Relaxed crystal structures

Mg2GeO4 (Fd-3m), relaxed in r2SCAN:
{"group": "Fd-3m", "origin": 2, "cell": {"a": 8.248}, "sites": [["Mg", "16d", 0.5, 0.5, 0.5], ["Ge", "8a", 0.125, 0.125, 0.125], ["O", "32e", 0.2497, 0.2497, 0.2497]]}

Mg2AlO2(BO3) (P2/m), relaxed in r2SCAN:
{"group": "P2/m", "cell": {"a": 5.344, "b": 2.894, "c": 10.447, "beta": 94.25}, "sites": [["Al", "1a", 0, 0, 0], ["Al", "1c", 0, 0, 0.5], ["Mg", "1e", 0.5, 0.5, 0], ["Mg", "1g", 0.5, 0, 0.5], ["Mg", "2n", 0.2144, 0.5, 0.2742], ["B", "2m", 0.7099, 0, 0.2416], ["O", "2n", 0.1701, 0.5, 0.088], ["O", "2n", 0.2284, 0.5, 0.4772], ["O", "2m", 0.7038, 0, 0.1096], ["O", "2m", 0.9404, 0, 0.3126], ["O", "2m", 0.4906, 0, 0.3018]]}

Mg2AlO2(BO3) (P2/m), relaxed in r2SCAN:
{"group": "P2/m", "cell": {"a": 5.281, "b": 2.921, "c": 10.76, "beta": 95}, "sites": [["Al", "1a", 0, 0, 0], ["Mg", "1c", 0, 0, 0.5], ["Al", "1e", 0.5, 0.5, 0], ["Mg", "1g", 0.5, 0, 0.5], ["Mg", "2n", 0.2139, 0.5, 0.2806], ["B", "2m", 0.7019, 0, 0.2321], ["O", "2n", 0.1897, 0.5, 0.0796], ["O", "2n", 0.2436, 0.5, 0.4679], ["O", "2m", 0.6725, 0, 0.095], ["O", "2m", 0.9417, 0, 0.2837], ["O", "2m", 0.488, 0, 0.2898]]}

Mg2GaO2(BO3) (P2/m), relaxed in r2SCAN:
{"group": "P2/m", "cell": {"a": 5.347, "b": 2.976, "c": 10.787, "beta": 94.8}, "sites": [["Ga", "1a", 0, 0, 0], ["Mg", "1c", 0, 0, 0.5], ["Ga", "1e", 0.5, 0.5, 0], ["Mg", "1g", 0.5, 0, 0.5], ["Mg", "2n", 0.2154, 0.5, 0.2839], ["B", "2m", 0.7048, 0, 0.2361], ["O", "2n", 0.1912, 0.5, 0.0851], ["O", "2n", 0.2443, 0.5, 0.4695], ["O", "2m", 0.6791, 0, 0.0995], ["O", "2m", 0.9421, 0, 0.2879], ["O", "2m", 0.4899, 0, 0.2918]]}

LiMg2AlO4 (Cmmm), relaxed in r2SCAN:
{"group": "Cmmm", "cell": {"a": 5.86, "b": 8.235, "c": 2.885}, "sites": [["Al", "2a", 0, 0, 0], ["Li", "2b", 0.5, 0, 0], ["Mg", "4f", 0.25, 0.25, 0.5], ["O", "4i", 0, 0.2339, 0], ["O", "4h", 0.2236, 0, 0.5]]}

Li3Mg4Al3O10 (C2/m), relaxed in r2SCAN:
{"group": "C2/m", "cell": {"a": 5.011, "b": 14.285, "c": 5.051, "beta": 109.69}, "sites": [["Al", "2a", 0, 0, 0], ["Al", "4g", 0, 0.2017, 0], ["Mg", "4g", 0, 0.4004, 0], ["Li", "2d", 0, 0.5, 0.5], ["Li", "4h", 0, 0.3006, 0.5], ["Mg", "4h", 0, 0.1037, 0.5], ["O", "4i", 0.2344, 0, 0.7652], ["O", "8j", 0.2229, 0.1001, 0.2258], ["O", "8j", 0.2436, 0.2047, 0.7775]]}

LiMg2AlO4 (I4/mmm), relaxed in r2SCAN:
{"group": "I4/mmm", "cell": {"a": 4.05, "c": 8.382}, "sites": [["Al", "2a", 0, 0, 0], ["Li", "2b", 0, 0, 0.5], ["Mg", "4d", 0, 0.5, 0.25], ["O", "4c", 0, 0.5, 0], ["O", "4e", 0, 0, 0.2217]]}

LiMg2AlO4 (Fmmm), relaxed in r2SCAN:
{"group": "Fmmm", "cell": {"a": 5.774, "b": 8.326, "c": 11.482}, "sites": [["Al", "8i", 0, 0, 0.1274], ["Li", "8i", 0, 0, 0.3781], ["Mg", "8e", 0.25, 0.25, 0], ["Mg", "8f", 0.25, 0.25, 0.25], ["O", "16m", 0, 0.2266, 0.1259], ["O", "8g", 0.2284, 0, 0], ["O", "8d", 0.25, 0, 0.25]]}

MgSiO3 (R-3), relaxed in r2SCAN:
{"group": "R-3", "cell": {"a": 4.731, "c": 13.562}, "sites": [["Mg", "6c", 0, 0, 0.3597], ["Si", "6c", 0, 0, 0.1578], ["O", "18f", 0.3221, 0.0361, 0.2403]]}
